Relaxed point defects in Y2MgSe4 (Fd-3m)

Each is one defect in a periodic cell, named by the atoms that it adds and removes. Nearby atoms may have rearranged, and its site needn't be the most stable one. Unless it was free, the lattice is the bulk crystal's, which may come from another functional.

One Se vacancy (Mg8Se31Y16, charge +2), relaxed in r2SCAN+rVV10:
55
Lattice="0 11.5883 0 -11.5883 0 0 0 0 11.5883" pbc="T T T"
Se -2.967 5.844 0.034
Se -5.746 8.623 0.035
Y -2.885 8.706 0.011
Se -8.736 0.082 0.075
Se -11.509 2.853 0.075
Mg -4.443 1.401 1.398
Mg -10.189 7.148 1.398
Se -5.766 5.824 2.837
Se -11.508 0.081 2.851
Y -0.354 2.854 2.85
Se -0.061 5.649 2.925
Y -2.925 5.841 2.877
Y -5.748 8.665 2.878
Se -2.917 8.673 2.859
Y -8.735 11.236 2.85
Se -5.941 11.529 2.924
Se -3.049 2.958 2.954
Se -8.631 8.542 2.954
Mg -1.43 10.16 4.372
Mg -6.257 5.333 5.337
Se -0.068 2.926 5.649
Se -8.664 11.523 5.648
Se -2.958 5.747 5.746
Se -5.844 8.632 5.746
Se -2.968 0.039 5.838
Se -5.771 2.835 5.819
Y -2.931 2.88 5.838
Se -8.754 5.82 5.819
Y -0.019 5.781 5.779
Se -11.552 8.622 5.837
Y -8.711 8.66 5.838
Y -5.81 11.57 5.779
Mg -10.187 1.403 7.146
Mg -4.246 7.344 7.339
Se -8.633 2.958 8.548
Se -5.749 0.038 8.621
Se -5.845 5.746 8.621
Se -11.554 5.841 8.621
Y -2.886 0.017 8.701
Y -5.747 2.878 8.661
Se -2.917 2.864 8.669
Y -8.713 5.844 8.661
Y -11.574 8.704 8.7
Se -8.727 8.674 8.669
Se -0.029 11.561 8.736
Se -2.805 8.786 8.779
Mg -1.431 4.374 10.158
Mg -7.216 10.159 10.158
Y -8.736 2.855 11.246
Se -5.94 2.928 11.524
Se -8.662 5.651 11.523
Y -5.808 5.783 11.568
Se -0.028 8.741 11.558
Se -2.849 11.563 11.558
Y -0.014 11.576 11.572

One Y vacancy (Mg8Se32Y15, charge -2, atomic moments summing to 0.6 μB), relaxed in r2SCAN+rVV10:
55
Lattice="0 11.5883 0 -11.5883 0 0 0 0 11.5883" pbc="T T T"
Se -2.951 5.882 0.051
Se -5.704 8.634 0.052
Y -2.794 8.793 0.061
Mg -4.394 1.418 1.417
Mg -10.167 7.19 1.417
Se -8.777 2.808 2.807
Y -0.063 2.793 2.779
Y -8.792 11.522 2.779
Se -11.583 0.002 2.879
Se -2.913 2.952 2.947
Se -5.754 5.832 2.854
Y -2.889 5.796 2.89
Se -2.95 8.636 2.911
Se -8.634 8.672 2.946
Y -5.79 8.696 2.891
Se -0.054 5.704 2.953
Se -5.881 11.532 2.953
Mg -7.282 4.304 4.3
Mg -1.422 10.163 4.396
Se -0.054 2.954 5.7
Se -8.631 11.532 5.7
Y -5.79 0.001 5.79
Se -5.753 2.858 5.826
Y -2.89 2.891 5.792
Y -11.584 5.796 5.791
Se -8.727 5.832 5.826
Se -2.853 5.756 5.754
Y -8.695 8.696 5.792
Se -5.829 8.732 5.755
Se -2.948 0.055 5.885
Se -11.53 8.637 5.885
Mg -10.159 1.427 7.185
Mg -4.3 7.285 7.281
Se -5.701 0.057 8.628
Se -2.948 2.917 8.637
Se -11.529 5.884 8.628
Se -8.668 8.638 8.637
Se -11.587 -0.001 8.703
Y -5.791 2.892 8.69
Se -8.632 2.953 8.672
Y -8.694 5.794 8.69
Se -5.828 5.758 8.728
Y -2.794 0.067 8.805
Y -11.519 8.792 8.804
Se -2.805 8.781 8.776
Mg -1.415 4.399 10.164
Mg -7.187 10.171 10.165
Y -8.787 2.797 11.524
Se -5.878 2.954 11.529
Se -8.631 5.707 11.53
Se -8.691 0.015 11.586
Se -11.57 2.893 11.585
Y -5.79 5.795 11.586
Se -0.012 8.695 11.584
Se -2.891 11.574 11.584

One interstitial Se atom (Mg8Se33Y16, charge -2), loosely relaxed in r2SCAN+rVV10:
57
Lattice="0 11.5883 0 -11.5883 0 0 0 0 11.5883" pbc="T T T"
Y -5.812 5.76 0.037
Se -2.964 5.814 0.021
Se -5.801 8.598 0.001
Se -0.002 2.837 0.061
Y -0.23 11.542 0.285
Mg -4.214 1.479 1.419
Mg -10.144 7.255 1.483
Se -2.041 0.576 2.323
Se -2.929 8.703 2.749
Y -8.369 0.128 2.769
Se -8.802 2.922 2.83
Y -0.229 2.614 2.944
Se -11.575 5.645 2.925
Se -5.73 5.883 2.859
Y -2.794 5.947 2.902
Se -8.536 8.738 2.875
Y -5.742 8.694 2.876
Se -5.634 11.518 2.968
Se -3.148 3.311 3.104
Se -10.918 11.381 3.109
Mg -1.458 10.367 4.121
Mg -7.249 4.362 4.297
Y -8.712 8.784 5.702
Se -5.842 8.755 5.734
Se -8.537 0.023 5.751
Y -5.742 0.024 5.792
Se -2.926 0.152 5.786
Y -2.953 3.044 5.832
Se -0.086 2.956 5.791
Y -11.539 5.826 5.752
Se -8.699 5.9 5.817
Se -2.789 5.878 5.776
Se -11.547 8.689 5.799
Se -5.802 2.898 5.889
Mg -10.146 1.414 7.232
Mg -4.378 7.257 7.229
Y -2.799 11.58 8.539
Se -5.73 0.04 8.605
Se -11.507 5.859 8.628
Se -8.699 8.669 8.587
Se -2.789 8.71 8.608
Y -5.81 2.861 8.727
Se -2.963 2.873 8.674
Se -8.663 2.973 8.723
Y -8.665 5.822 8.664
Y -11.539 8.736 8.663
Se -5.824 5.732 8.754
Se -11.579 11.561 8.84
Mg -1.424 4.357 10.128
Mg -7.25 10.188 10.125
Se -3.144 11.384 11.175
Y -2.952 8.657 11.443
Se -8.664 5.763 11.513
Se -0.085 8.697 11.533
Se -8.803 0.067 11.563
Y -8.781 2.909 11.578
Se -5.887 2.91 11.577

One interstitial Se atom (Mg8Se33Y16, charge -1, atomic moments summing to 0.7 μB), loosely relaxed in r2SCAN+rVV10:
57
Lattice="0 11.5883 0 -11.5883 0 0 0 0 11.5883" pbc="T T T"
Y -5.813 5.777 0.018
Se -2.961 5.852 0.007
Se -5.797 8.625 0.01
Se -11.583 2.842 0.057
Y -0.16 11.556 0.202
Mg -4.247 1.491 1.404
Mg -10.14 7.26 1.475
Se -1.822 0.525 2.392
Y -8.39 0.112 2.784
Se -8.794 2.908 2.824
Se -5.736 5.882 2.848
Se -2.934 8.7 2.762
Y -0.154 2.701 2.933
Se -0.004 5.672 2.927
Y -2.819 5.929 2.876
Y -5.752 8.691 2.876
Se -8.557 8.762 2.888
Se -5.648 11.539 2.947
Se -3.11 3.247 3
Se -11.001 11.329 3.145
Mg -7.252 4.369 4.298
Mg -1.468 10.185 4.303
Se -8.56 0.01 5.724
Se -2.81 5.849 5.742
Y -8.703 8.761 5.725
Se -5.84 8.759 5.729
Y -5.754 0.023 5.796
Se -2.935 0.135 5.789
Se -0.095 2.936 5.771
Y -2.959 3.016 5.791
Y -11.552 5.795 5.765
Se -8.712 5.889 5.814
Se -11.549 8.652 5.835
Se -5.798 2.888 5.861
Mg -10.141 1.422 7.229
Mg -4.37 7.257 7.228
Y -2.822 0.019 8.559
Se -5.737 0.051 8.606
Se -2.961 2.889 8.634
Se -11.522 5.856 8.632
Se -8.712 8.671 8.597
Se -2.811 8.744 8.635
Y -5.812 2.882 8.71
Se -8.664 2.973 8.71
Se -5.831 5.746 8.74
Y -8.674 5.823 8.664
Y -11.552 8.724 8.692
Se -0.006 11.561 8.816
Mg -1.441 4.361 10.125
Mg -7.253 10.188 10.118
Se -3.105 11.485 11.243
Se -8.665 5.775 11.514
Y -2.959 8.695 11.469
Se -8.796 0.074 11.577
Y -8.762 2.924 11.561
Se -5.887 2.931 11.555
Se -0.096 8.716 11.551

One interstitial Y atom (Mg8Se32Y17, charge +3), loosely relaxed in r2SCAN+rVV10:
57
Lattice="0 11.5883 0 -11.5883 0 0 0 0 11.5883" pbc="T T T"
Se -11.465 2.866 0.048
Y -8.613 3.004 0.009
Y -5.734 5.849 0
Se -8.533 0.08 0.062
Mg -5.605 0.435 0.097
Se -2.882 5.923 0.069
Se -5.683 8.83 0.056
Mg -10.082 7.272 1.432
Y -3.015 0.35 2.721
Se -0.071 0.094 2.829
Se -2.908 8.909 2.84
Se -5.815 0.063 2.87
Se -8.692 2.852 2.861
Y -11.512 3.053 2.885
Se -2.808 3.083 2.932
Se -5.667 5.918 2.855
Y -2.825 5.924 2.911
Y -5.82 8.712 2.918
Se -8.634 8.81 2.939
Y -8.723 0.039 2.957
Se -0.002 5.857 2.971
Mg -7.158 4.358 4.324
Mg -1.192 9.962 4.518
Se -2.911 0.089 5.661
Se -0.015 2.92 5.721
Se -2.772 5.85 5.738
Y -2.851 3.046 5.813
Y -11.492 5.746 5.84
Se -8.651 5.813 5.833
Y -8.595 8.641 5.785
Se -5.756 8.829 5.75
Se -8.631 11.53 5.761
Y -5.842 0.06 5.876
Se -5.689 2.865 5.856
Se -11.402 8.564 5.938
Mg -10.08 1.522 7.247
Mg -4.302 7.276 7.242
Y -2.778 0.043 8.594
Se -2.876 2.854 8.632
Se -8.738 8.578 8.595
Y -5.724 3.008 8.706
Se -11.494 5.807 8.68
Y -8.646 5.751 8.683
Y -11.547 8.63 8.745
Se -2.804 8.812 8.702
Se -11.563 11.524 8.694
Se -5.674 0.08 8.808
Se -8.561 2.923 8.759
Se -5.784 5.825 8.758
Mg -7.321 9.989 10.01
Mg -1.417 4.354 10.173
Y -11.45 0.06 11.484
Se -2.864 0.062 11.503
Se -8.565 5.822 11.544
Y -2.824 8.718 11.518
Se -5.758 3.004 11.563
Se -11.58 8.83 11.581

One interstitial Y atom (Mg8Se32Y17, charge +2, atomic moments summing to 0.5 μB), loosely relaxed in r2SCAN+rVV10:
57
Lattice="0 11.5883 0 -11.5883 0 0 0 0 11.5883" pbc="T T T"
Se -11.475 2.875 0.046
Y -8.623 2.987 0.014
Y -5.729 5.852 0.006
Se -8.531 0.076 0.054
Mg -5.595 0.436 0.117
Se -2.88 5.918 0.061
Se -5.687 8.832 0.055
Mg -10.08 7.268 1.435
Y -3.002 0.312 2.732
Se -0.052 0.089 2.838
Se -2.899 8.878 2.839
Y -8.716 0.042 2.945
Se -5.822 0.058 2.863
Se -8.691 2.864 2.865
Y -11.517 3.029 2.886
Se -2.81 3.069 2.923
Se -5.677 5.914 2.86
Y -2.831 5.907 2.904
Y -5.802 8.72 2.917
Se -8.624 8.803 2.931
Se -0.002 5.845 2.961
Mg -7.166 4.365 4.327
Mg -1.209 9.977 4.521
Se -2.898 0.09 5.687
Se -0.01 2.925 5.728
Se -2.778 5.841 5.736
Y -5.811 0.059 5.849
Y -2.854 3.023 5.804
Y -11.504 5.747 5.829
Se -8.659 5.828 5.833
Y -8.587 8.664 5.776
Se -5.749 8.821 5.753
Se -8.62 11.548 5.765
Se -5.697 2.874 5.851
Se -11.404 8.573 5.928
Mg -10.078 1.516 7.247
Mg -4.301 7.27 7.244
Y -2.789 0.043 8.608
Se -2.878 2.865 8.632
Se -8.738 8.587 8.593
Y -5.726 2.994 8.701
Se -11.495 5.829 8.673
Y -8.646 5.759 8.683
Y -11.555 8.663 8.746
Se -2.808 8.804 8.7
Se -11.559 11.549 8.702
Se -5.683 0.079 8.807
Se -8.569 2.934 8.757
Se -5.784 5.819 8.76
Mg -7.319 10.001 10.012
Mg -1.415 4.36 10.164
Y -11.473 0.059 11.512
Se -2.866 0.061 11.501
Se -8.566 5.814 11.544
Y -2.823 8.726 11.526
Se -5.766 3.006 11.56
Se -11.573 8.821 11.583

Se in place of one Y atom (Mg8Se33Y15, charge -1), loosely relaxed in r2SCAN+rVV10:
56
Lattice="0 11.5883 0 -11.5883 0 0 0 0 11.5883" pbc="T T T"
Se -8.716 0.009 0.027
Se -11.579 2.872 0.027
Se -2.947 5.889 0.06
Se -5.7 8.642 0.06
Y -2.818 8.77 0.098
Se -0.752 10.837 0.824
Mg -4.448 1.526 1.494
Mg -10.063 7.141 1.493
Se -8.75 2.839 2.796
Y -0.007 2.95 2.761
Y -8.64 11.582 2.761
Se -2.862 2.946 2.937
Se -5.769 5.82 2.85
Y -2.92 5.78 2.898
Se -2.979 8.61 2.938
Se -8.643 8.727 2.937
Y -5.808 8.67 2.898
Se -0.067 5.77 2.977
Se -5.819 11.521 2.977
Se -11.561 0.029 3.073
Mg -7.277 4.311 4.334
Mg -1.516 10.073 4.472
Se -0.047 2.918 5.673
Se -8.671 11.541 5.674
Y -5.838 0.008 5.824
Se -2.991 0.077 5.814
Se -5.751 2.856 5.833
Y -2.895 2.925 5.787
Y -11.58 5.752 5.825
Se -8.732 5.837 5.832
Se -2.849 5.768 5.758
Se -11.512 8.597 5.813
Y -8.664 8.693 5.787
Se -5.821 8.739 5.757
Mg -10.173 1.416 7.222
Mg -4.309 7.28 7.295
Y -2.761 0.049 8.635
Se -2.929 2.911 8.615
Se -8.678 8.66 8.616
Y -11.539 8.826 8.634
Se -5.682 0.053 8.654
Y -5.779 2.897 8.701
Se -8.628 2.96 8.655
Y -8.692 5.809 8.701
Se -5.831 5.757 8.727
Se -11.536 5.906 8.654
Se -0.014 11.575 8.723
Se -2.809 8.78 8.781
Mg -1.407 4.376 10.177
Mg -7.212 10.182 10.177
Se -3.049 0.063 11.462
Y -8.808 2.78 11.495
Se -5.882 2.963 11.53
Se -8.625 5.706 11.529
Se -11.526 8.536 11.46
Y -5.789 5.799 11.572

Se in place of one Y atom (Mg8Se33Y15, charge -3), loosely relaxed in r2SCAN+rVV10:
56
Lattice="0 11.5883 0 -11.5883 0 0 0 0 11.5883" pbc="T T T"
Se -0.011 2.867 0.036
Y -5.798 5.783 0.018
Y -2.859 8.745 0.014
Se -8.73 11.578 0.031
Se -2.973 5.835 0.077
Se -5.769 8.598 0.071
Mg -10.024 7.117 1.543
Mg -4.513 1.618 1.619
Se -8.736 2.838 2.825
Y -0.021 2.812 2.805
Y -8.777 11.549 2.8
Se -5.731 5.842 2.883
Y -2.86 5.839 2.91
Y -5.759 8.714 2.905
Se -2.917 8.678 2.908
Se -11.516 0.07 3.049
Se -2.877 2.992 3.007
Se -0.036 5.717 2.986
Se -8.6 8.691 2.992
Se -5.875 11.539 3
Mg -7.256 4.322 4.343
Mg -1.384 10.206 4.471
Se -0.035 3.02 5.702
Se -8.552 11.538 5.697
Y -5.746 0.001 5.825
Y -11.57 5.826 5.813
Se -2.843 5.766 5.766
Y -8.677 8.721 5.839
Se -5.813 8.729 5.76
Se -2.943 0.076 5.921
Se -5.724 2.87 5.857
Y -2.852 2.901 5.856
Se -8.704 5.849 5.854
Se -11.501 8.623 5.885
Mg -10.06 1.508 7.062
Mg -4.323 7.256 7.278
Se -11.539 11.583 8.302
Se -5.672 0.047 8.625
Se -11.525 5.899 8.619
Y -5.759 2.868 8.73
Se -2.913 2.914 8.685
Se -8.612 2.963 8.67
Se -5.829 5.741 8.748
Y -8.701 5.816 8.726
Se -8.659 8.654 8.665
Se -2.838 8.745 8.716
Y -11.546 8.877 8.818
Y -2.655 0.031 8.868
Mg -1.362 4.418 10.197
Mg -7.183 10.22 10.189
Se -3.479 0.095 11.499
Y -8.842 2.748 11.518
Se -8.618 5.656 11.548
Se -11.501 8.298 11.498
Se -1.12 10.727 11.502
Se -5.936 2.966 11.553

Se in place of one Y atom (Mg8Se33Y15, charge -5), loosely relaxed in r2SCAN+rVV10:
56
Lattice="0 11.5883 0 -11.5883 0 0 0 0 11.5883" pbc="T T T"
Se -2.901 0.016 0.01
Y -5.78 5.805 0.035
Se -11.571 8.68 0.008
Se -7.717 0.083 0.079
Se -11.502 3.858 0.069
Se -2.954 5.955 0.052
Se -5.633 8.624 0.051
Y -2.751 8.837 0.059
Mg -5.275 0.618 0.614
Mg -10.982 6.301 0.608
Se -10.755 0.823 0.815
Y -0.016 2.722 2.719
Y -8.862 11.574 2.724
Se -8.689 2.901 2.906
Se -2.859 2.95 2.941
Y -2.852 5.712 2.898
Se -5.717 5.871 2.894
Se -2.978 8.604 2.898
Se -8.634 8.731 2.943
Y -5.872 8.738 2.898
Se -0.04 5.775 3.056
Se -5.81 11.548 3.057
Se -11.512 0.073 3.849
Mg -7.234 4.351 4.349
Mg -1.599 9.988 4.501
Y -2.854 2.91 5.706
Y -8.677 8.733 5.709
Y -5.786 0.038 5.799
Se -0.042 3.051 5.77
Y -11.546 5.799 5.799
Se -2.837 5.788 5.778
Se -5.8 8.749 5.78
Se -8.533 11.544 5.773
Se -2.955 0.062 5.949
Se -5.719 2.897 5.872
Se -8.688 5.868 5.868
Se -11.525 8.628 5.945
Mg -10.998 0.589 6.295
Mg -4.304 7.282 7.279
Se -5.631 0.056 8.616
Se -2.982 2.909 8.601
Se -11.53 5.953 8.619
Se -8.674 8.604 8.604
Se -11.57 0.014 8.685
Se -8.639 2.948 8.734
Y -5.876 2.903 8.739
Y -8.683 5.709 8.734
Se -5.802 5.785 8.747
Y -2.751 0.07 8.829
Y -11.513 8.833 8.826
Se -2.814 8.77 8.76
Mg -1.592 4.506 9.987
Mg -7.079 9.995 9.991
Y -8.844 2.736 11.578
Se -5.797 3.066 11.552
Se -8.527 5.785 11.55

Se in place of one Y atom (Mg8Se33Y15, charge -2, atomic moments summing to 0.6 μB), loosely relaxed in r2SCAN+rVV10:
56
Lattice="0 11.5883 0 -11.5883 0 0 0 0 11.5883" pbc="T T T"
Se -0.005 2.865 0.044
Y -5.795 5.789 0.026
Se -8.749 11.58 0.031
Se -2.962 5.863 0.068
Se -5.732 8.615 0.061
Mg -4.516 1.636 1.65
Mg -10.018 7.118 1.562
Se -8.737 2.834 2.836
Y -0.018 2.804 2.813
Y -8.791 11.548 2.803
Se -5.727 5.847 2.885
Y -2.858 5.844 2.91
Y -5.753 8.715 2.903
Se -2.904 8.692 2.866
Se -11.547 0.046 2.979
Se -2.869 3.002 3.009
Se -0.035 5.714 2.987
Se -8.593 8.696 2.989
Se -5.88 11.54 2.996
Mg -7.254 4.324 4.346
Mg -1.392 10.193 4.433
Se -0.036 2.989 5.721
Se -8.587 11.536 5.713
Y -5.771 0.005 5.826
Y -11.565 5.805 5.816
Se -2.836 5.765 5.769
Y -8.674 8.712 5.833
Se -5.815 8.736 5.761
Se -2.949 0.068 5.897
Se -5.727 2.868 5.866
Y -2.859 2.906 5.853
Se -8.706 5.847 5.862
Se -11.51 8.623 5.876
Mg -10.052 1.517 7.114
Mg -4.34 7.24 7.265
Se -11.569 11.561 8.398
Se -5.689 0.044 8.646
Se -11.525 5.882 8.64
Y -5.765 2.881 8.733
Se -2.917 2.881 8.691
Se -8.612 2.96 8.695
Y -8.688 5.808 8.729
Se -8.684 8.65 8.67
Se -2.845 8.729 8.717
Y -2.744 0.002 8.79
Se -5.826 5.743 8.758
Y -11.559 8.798 8.767
Mg -1.381 4.394 10.206
Mg -7.208 10.202 10.202
Se -1.002 10.868 11.34
Y -8.83 2.759 11.541
Se -11.527 8.385 11.536
Se -3.35 0.081 11.556
Se -5.913 2.96 11.558
Se -8.622 5.676 11.553
Y -2.835 8.749 11.576

Se in place of one Y atom (Mg8Se33Y15, charge -4, atomic moments summing to 0.6 μB), relaxed in r2SCAN+rVV10:
56
Lattice="0 11.5883 0 -11.5883 0 0 0 0 11.5883" pbc="T T T"
Se -2.914 0.025 0.023
Y -5.771 5.812 0.036
Se -11.558 8.676 0.024
Se -7.855 0.052 0.107
Se -11.533 3.725 0.105
Se -2.931 5.948 0.062
Se -5.636 8.648 0.061
Y -2.744 8.842 0.069
Mg -5.313 0.586 0.609
Se -10.712 0.925 0.565
Mg -10.994 6.278 0.611
Y -0.003 2.77 2.797
Y -8.812 11.587 2.793
Se -8.69 2.897 2.9
Se -2.83 2.946 2.945
Y -2.856 5.714 2.913
Se -5.721 5.865 2.89
Se -2.982 8.603 2.902
Y -5.871 8.731 2.911
Se -8.639 8.759 2.945
Se -0.03 5.767 3.061
Se -5.816 11.557 3.063
Se -11.502 0.078 3.758
Mg -7.234 4.351 4.356
Mg -1.592 9.991 4.486
Y -2.859 2.908 5.712
Y -8.676 8.727 5.713
Y -5.775 0.029 5.822
Se -0.034 3.051 5.779
Y -11.555 5.809 5.822
Se -2.834 5.784 5.787
Se -5.801 8.749 5.786
Se -8.532 11.552 5.778
Se -2.947 0.059 5.943
Se -5.72 2.886 5.864
Se -8.699 5.866 5.862
Se -11.526 8.635 5.942
Mg -11.003 0.581 6.248
Mg -4.299 7.286 7.284
Se -11.573 0.012 8.646
Se -2.981 2.895 8.598
Se -8.687 8.604 8.599
Se -5.649 0.061 8.658
Y -5.865 2.914 8.719
Se -8.633 2.953 8.741
Y -8.669 5.72 8.717
Se -11.523 5.935 8.661
Y -2.752 0.06 8.832
Se -5.796 5.789 8.757
Y -11.522 8.834 8.831
Se -2.813 8.769 8.774
Mg -1.608 4.48 9.986
Mg -7.104 9.98 9.99
Se -8.537 5.795 11.55
Y -8.761 2.819 11.562
Se -5.787 3.048 11.551

Se in place of one Mg atom (Mg7Se33Y16, charge -2), loosely relaxed in r2SCAN+rVV10:
56
Lattice="0 11.5883 0 -11.5883 0 0 0 0 11.5883" pbc="T T T"
Se -8.65 5.649 0.043
Se -2.928 5.829 0.046
Y -2.905 8.673 0.041
Se -0.048 8.753 0.008
Y -0.049 0.041 0.057
Se -11.506 2.875 0.128
Y -5.777 5.727 0.094
Se -5.75 8.602 0.083
Mg -4.344 1.489 1.523
Mg -10.153 7.165 1.493
Se -8.441 2.457 2.51
Y -8.694 11.349 2.82
Se -11.515 0.085 2.898
Se -2.682 2.899 2.925
Y -2.956 5.725 2.917
Se -5.708 5.796 2.852
Se -2.918 8.626 2.878
Se -5.807 11.42 2.906
Se -0.16 5.842 2.974
Se -8.627 8.568 3.021
Y -5.756 8.552 2.961
Y -11.197 3.023 3.076
Se -8.749 4.153 4.222
Mg -1.435 10.151 4.343
Y -2.977 2.895 5.749
Se -8.656 11.576 5.683
Se -2.934 0.023 5.85
Y -5.783 0.06 5.754
Se -5.73 2.819 5.827
Y -11.551 5.791 5.833
Se -2.844 5.758 5.785
Se -5.853 8.767 5.811
Se -0.182 2.933 5.887
Se -11.572 8.678 5.893
Y -8.711 8.755 5.882
Se -8.785 6.026 6.077
Mg -10.132 1.477 7.181
Mg -4.373 7.218 7.254
Se -5.755 0.054 8.631
Y -5.764 2.934 8.585
Se -8.636 2.995 8.616
Y -2.909 0.021 8.693
Se -2.93 2.859 8.653
Se -11.583 5.872 8.72
Se -8.769 8.7 8.728
Y -0.033 8.716 8.733
Se -5.859 5.781 8.801
Y -8.724 5.856 8.81
Se -2.874 8.75 8.769
Se -0.052 11.574 8.773
Mg -7.154 10.119 10.148
Mg -1.433 4.306 10.188
Y -8.681 2.79 11.401
Se -5.804 2.88 11.455
Se -8.779 11.529 11.557
Se -2.88 11.536 11.558

Se in place of one Mg atom (Mg7Se33Y16, charge -1, atomic moments summing to 0.7 μB), relaxed in r2SCAN+rVV10:
56
Lattice="0 11.5883 0 -11.5883 0 0 0 0 11.5883" pbc="T T T"
Se -8.658 5.662 0.035
Y -2.923 8.675 0.034
Y -0.046 0.033 0.051
Se -11.512 2.875 0.081
Y -5.78 5.734 0.097
Se -2.932 5.83 0.051
Se -5.764 8.603 0.086
Mg -4.349 1.473 1.507
Mg -10.166 7.208 1.452
Se -8.474 2.539 2.569
Y -8.68 11.362 2.83
Se -11.507 0.087 2.888
Se -2.702 2.908 2.924
Y -2.964 5.746 2.912
Se -5.732 5.784 2.871
Se -2.921 8.627 2.875
Se -5.814 11.434 2.912
Y -11.346 3.001 2.968
Se -0.12 5.825 2.96
Se -8.637 8.587 3.01
Y -5.758 8.558 2.96
Mg -1.434 10.152 4.331
Se -8.89 3.893 4.518
Se -8.637 0.003 5.687
Se -2.91 0.028 5.849
Y -5.759 0.056 5.761
Se -5.69 2.823 5.831
Y -2.947 2.888 5.766
Se -0.102 2.943 5.843
Y -11.584 5.837 5.822
Se -2.839 5.755 5.777
Se -5.847 8.764 5.808
Se -11.551 8.69 5.881
Y -8.695 8.785 5.867
Se -8.746 6.014 6.026
Mg -10.135 1.43 7.226
Mg -4.367 7.223 7.257
Se -5.749 0.056 8.635
Y -5.74 2.931 8.596
Se -2.903 2.854 8.648
Se -8.622 2.99 8.616
Y -2.909 0.014 8.694
Se -11.552 5.868 8.693
Se -8.76 8.691 8.711
Y -0.028 8.709 8.727
Se -5.846 5.777 8.803
Y -8.696 5.852 8.804
Se -2.867 8.747 8.766
Se -0.048 11.561 8.778
Mg -1.441 4.339 10.165
Mg -7.162 10.128 10.152
Y -8.685 2.817 11.388
Se -5.826 2.884 11.479
Se -0.06 8.76 11.581
Se -2.875 11.535 11.556
Se -8.77 11.564 11.58

Y in place of one Se atom (Mg8Se31Y17, charge +1), relaxed in r2SCAN+rVV10:
56
Lattice="0 11.5883 0 -11.5883 0 0 0 0 11.5883" pbc="T T T"
Y -2.921 8.667 0.026
Y -0.06 11.53 0.055
Mg -4.384 1.441 1.428
Mg -10.148 7.205 1.428
Y -8.745 0.002 2.807
Y -11.587 2.844 2.807
Y -2.904 5.734 2.805
Se -5.773 5.816 2.79
Se -3.003 8.586 2.849
Y -5.855 8.686 2.805
Se -11.585 0.004 2.871
Se -2.843 2.893 2.904
Se -0.032 5.693 2.91
Se -8.696 8.745 2.904
Se -5.896 11.557 2.91
Mg -1.506 10.083 4.298
Y -8.595 2.996 5.444
Mg -5.989 5.607 5.355
Se -8.68 0.062 5.713
Y -2.849 2.82 5.732
Se -11.529 2.909 5.713
Se -5.759 2.913 5.719
Se -3.024 5.708 5.702
Se -8.677 5.829 5.719
Y -0.069 5.803 5.734
Se -5.881 8.563 5.703
Y -8.77 8.741 5.731
Y -5.786 11.52 5.733
Se -0.014 8.626 5.824
Se -2.964 11.575 5.824
Mg -4.25 7.337 7.34
Mg -10.374 1.216 7.364
Se -8.68 2.908 8.492
Se -5.835 0.006 8.57
Se -2.961 2.836 8.582
Se -5.877 5.713 8.55
Se -11.584 5.754 8.57
Se -8.753 8.627 8.581
Y -5.786 2.846 8.651
Y -8.743 5.802 8.652
Y -0.01 8.594 8.695
Y -2.995 11.579 8.694
Se -2.837 8.753 8.781
Se -0.171 11.419 8.811
Mg -1.482 4.307 10.115
Mg -7.282 10.107 10.115
Y -8.738 2.852 11.476
Se -5.904 2.905 11.488
Se -8.684 5.685 11.488
Y -5.834 5.755 11.525
Se -0.073 8.68 11.538
Se -2.909 11.516 11.537
Se -8.782 0.032 11.567
Se -11.557 2.807 11.567
Se -2.995 5.804 11.56
Se -5.784 8.594 11.56

Y in place of one Se atom (Mg8Se31Y17, charge +3, atomic moments summing to 0.9 μB), loosely relaxed in r2SCAN+rVV10:
56
Lattice="0 11.5883 0 -11.5883 0 0 0 0 11.5883" pbc="T T T"
Y -0.071 11.519 0.028
Mg -4.417 1.432 1.38
Mg -10.157 7.172 1.38
Y -0.127 2.853 2.754
Se -5.785 5.805 2.765
Y -2.924 5.776 2.775
Se -2.977 8.612 2.826
Y -5.812 8.665 2.775
Y -8.736 11.462 2.754
Se -11.546 0.043 2.855
Se -2.897 2.91 2.895
Se -0.044 5.673 2.888
Se -8.679 8.692 2.895
Se -5.916 11.545 2.887
Mg -1.485 10.105 4.277
Mg -5.931 5.65 5.341
Y -8.565 3.025 5.485
Se -8.649 0.076 5.642
Se -11.513 2.94 5.642
Y -2.848 2.84 5.737
Se -5.749 2.913 5.684
Se -3.02 5.726 5.685
Se -8.674 5.84 5.683
Y -0.082 5.851 5.708
Se -5.864 8.571 5.684
Y -8.749 8.74 5.737
Y -5.738 11.506 5.707
Se -2.931 0.021 5.815
Se -11.568 8.658 5.814
Mg -10.41 1.178 7.26
Mg -4.233 7.358 7.347
Se -8.668 2.921 8.399
Se -5.811 0.034 8.533
Se -5.868 5.721 8.518
Se -11.555 5.777 8.533
Se -2.916 2.843 8.562
Y -5.719 2.867 8.625
Y -8.722 5.87 8.624
Se -8.745 8.673 8.562
Y -0.009 8.621 8.698
Y -2.967 11.579 8.698
Se -2.819 8.77 8.764
Se -0.146 11.443 8.8
Mg -1.458 4.346 10.096
Mg -7.242 10.131 10.097
Y -8.756 2.833 11.252
Se -5.943 2.903 11.446
Se -8.686 5.646 11.445
Se -8.784 0.045 11.55
Se -11.544 2.806 11.55
Y -5.83 5.759 11.507
Se -2.996 5.812 11.539
Se -5.778 8.593 11.54
Se -0.062 8.684 11.534
Se -2.905 11.527 11.534
Y -2.913 8.676 11.583
